Relaxed surfaces of Mn2AlC (P63/mmc)

Miller indices refer to the conventional cell with roughly a = 2.8 Å, c = 12.1 Å. A slab's termination, or an adsorbate's site, needn't be the most stable one. Unless it was free, the lattice is the bulk crystal's, which may come from another functional.

A (10-10) slab (10 Al, 10 C and 20 Mn atoms, net moment 32.4 μB), relaxed in PBEsol:
40
Lattice="2.825 0 0 0 12.2648 0 0 0 27.3279" pbc="T T F"
Al 1.412 9.199 7.219
Mn 0 7.219 8.141
Mn 0 11.178 8.141
C 1.412 0.054 8.706
C 1.412 6.079 8.706
Mn 0 0.968 9.614
Mn 0 5.165 9.614
Al 0 9.199 9.687
Al 1.412 3.066 10.183
Mn 1.412 7.166 10.442
Mn 1.412 11.231 10.442
C 0 0.007 11.239
C 0 6.125 11.239
Mn 1.412 1.055 12.045
Mn 1.412 5.078 12.045
Al 1.412 9.199 12.092
Al 0 3.066 12.765
Mn 0 7.178 12.857
Mn 0 11.22 12.857
C 1.412 0 13.664
C 1.412 6.132 13.664
Mn 0 1.045 14.471
Mn 0 5.087 14.471
Al 0 9.199 14.563
Al 1.412 3.066 15.236
Mn 1.412 7.187 15.283
Mn 1.412 11.21 15.283
C 0 6.14 16.089
C 0 12.257 16.089
Mn 1.412 1.034 16.886
Mn 1.412 5.099 16.886
Al 1.412 9.199 17.145
Al 0 3.066 17.641
Mn 0 7.1 17.713
Mn 0 11.297 17.713
C 1.412 6.186 18.622
C 1.412 12.211 18.622
Mn 0 1.087 19.187
Mn 0 5.046 19.187
Al 1.412 3.066 20.109

A (10-11) slab (10 Al, 10 C and 20 Mn atoms, net moment 31.8 μB), relaxed in PBEsol with the first 15 atoms held:
40
Lattice="2.825 0 0 1.4125 12.5065 0 0 0 27.0796" pbc="T T F"
Mn 1.412 11.932 11.546
C 1.412 4.578 11.742
Mn 2.825 9.731 11.938
Mn 2.825 3.398 12.338
Al 1.412 1.252 12.742
C 1.412 10.592 12.942
Al 2.825 7.426 13.142
Mn 1.412 5.28 13.545
Mn 2.825 11.454 13.945
C 2.825 4.1 14.141
Mn 1.412 9.252 14.338
Mn 1.412 2.919 14.738
Al 2.825 0.774 15.141
C 2.825 10.114 15.341
Al 1.412 6.947 15.541
Mn 2.825 10.644 7.351
C 1.412 11.657 8.099
Al 2.825 8.268 8.261
Mn 1.412 6.208 8.912
C 2.825 4.989 9.249
Mn 2.825 12.358 9.18
Mn 1.412 10.203 9.542
Mn 1.412 3.929 9.974
Al 2.825 1.771 10.188
C 2.825 11.058 10.554
Al 1.412 7.918 10.737
Mn 2.825 5.758 11.16
Mn 2.825 4.818 15.905
Mn 1.412 10.942 16.334
C 1.412 3.659 16.524
Mn 2.825 8.821 16.782
Mn 2.825 2.495 17.115
Al 1.412 0.325 17.452
C 1.412 9.571 17.837
Al 2.825 6.486 17.968
Mn 1.412 4.359 18.291
Mn 2.825 10.598 18.578
C 2.825 3.268 18.994
Mn 1.412 2.022 19.337
Al 1.412 12.383 19.859

A (20-21) slab (18 Al, 18 C and 36 Mn atoms, net moment 59.1 μB), relaxed in PBEsol with the first 30 atoms held:
72
Lattice="2.825 0 0 1.4125 24.6514 0 0 0 26.8597" pbc="T T F"
Al 2.825 2.404 11.199
Mn 1.412 12.674 11.404
Mn 2.825 6.491 11.607
C 2.825 23.923 11.706
Mn 1.412 16.704 11.806
Mn 2.825 10.521 12.009
Al 1.412 20.791 12.214
C 1.412 5.374 12.315
Al 2.825 14.608 12.416
Mn 2.825 0.227 12.621
Mn 2.825 18.695 12.824
C 1.412 11.476 12.924
Mn 2.825 4.257 13.023
Mn 2.825 22.725 13.226
Al 2.825 8.344 13.431
C 1.412 17.578 13.532
Al 1.412 2.161 13.634
Mn 2.825 12.431 13.838
Mn 1.412 6.248 14.041
C 1.412 23.68 14.141
Mn 2.825 16.461 14.24
Mn 1.412 10.278 14.443
Al 2.825 20.548 14.648
C 2.825 5.131 14.749
Al 1.412 14.365 14.851
Mn 2.825 24.635 15.056
Mn 1.412 18.452 15.258
C 2.825 11.233 15.358
Mn 1.412 4.014 15.458
Mn 1.412 22.482 15.66
Mn 2.825 10.977 7.353
Al 1.412 21.289 7.404
C 1.412 12.06 8
Mn 2.825 19.217 8.13
Al 2.825 8.695 8.497
Mn 2.825 23.181 8.525
C 1.412 18.023 8.575
Mn 2.825 12.863 9.006
C 1.412 24.262 9.211
Mn 1.412 6.696 9.341
Mn 2.825 17.023 9.39
Mn 1.412 10.75 9.577
C 2.825 5.512 9.801
Al 1.412 14.884 9.812
Al 2.825 21.036 9.845
Mn 1.412 0.426 10.213
Mn 1.412 18.932 10.409
C 2.825 11.707 10.498
Mn 1.412 4.527 10.634
Mn 1.412 22.978 10.809
Al 1.412 8.595 10.993
C 2.825 17.82 11.106
Al 2.825 1.909 16.007
C 2.825 17.353 15.961
Al 1.412 8.087 16.063
Mn 1.412 12.193 16.254
Mn 2.825 5.928 16.461
C 2.825 23.338 16.645
Mn 1.412 16.257 16.664
Mn 2.825 10.122 16.887
Al 1.412 20.313 17.124
Al 2.825 14.159 17.218
C 1.412 4.93 17.283
Mn 1.412 24.408 17.323
Mn 2.825 18.231 17.649
Mn 2.825 3.735 17.735
C 1.412 10.949 17.877
Al 1.412 1.654 18.444
C 1.412 17.218 18.461
Mn 2.825 12.036 18.551
Mn 2.825 16.018 18.918
Al 1.412 13.94 19.656

A (10-12) slab (10 Al, 10 C and 20 Mn atoms, net moment 32.5 μB), relaxed in PBEsol:
40
Lattice="2.825 0 0 0 13.2048 0 0 0 25.6559" pbc="T T F"
Mn 0 9.708 7.325
Al 0 7.203 7.846
Mn 1.412 5.029 8.088
C 0 3.758 8.214
C 1.412 10.579 8.219
Al 0 0.426 8.61
Mn 1.412 2.563 8.716
Mn 1.412 8.916 9.408
Mn 0 11.124 9.389
Mn 0 4.215 10.208
Al 1.412 6.429 10.188
C 0 9.571 10.547
C 1.412 2.952 10.573
Al 1.412 12.722 10.877
Mn 0 1.691 10.96
Mn 0 8.004 11.686
Mn 1.412 10.238 11.684
Mn 1.412 3.348 12.465
Al 0 5.522 12.469
C 0 2.07 12.828
C 1.412 8.672 12.828
Mn 1.412 0.791 13.19
Al 0 11.822 13.187
Mn 1.412 7.106 13.972
Mn 0 9.341 13.97
Mn 0 2.448 14.696
Al 1.412 4.622 14.779
C 1.412 1.188 15.083
C 0 7.774 15.109
Mn 0 13.129 15.448
Al 1.412 10.916 15.468
Mn 1.412 8.428 16.248
Mn 0 6.221 16.266
Mn 1.412 1.576 16.94
Al 0 3.713 17.046
C 0 0.382 17.442
C 1.412 6.766 17.437
Mn 1.412 12.315 17.568
Al 0 10.141 17.81
Mn 0 7.636 18.331
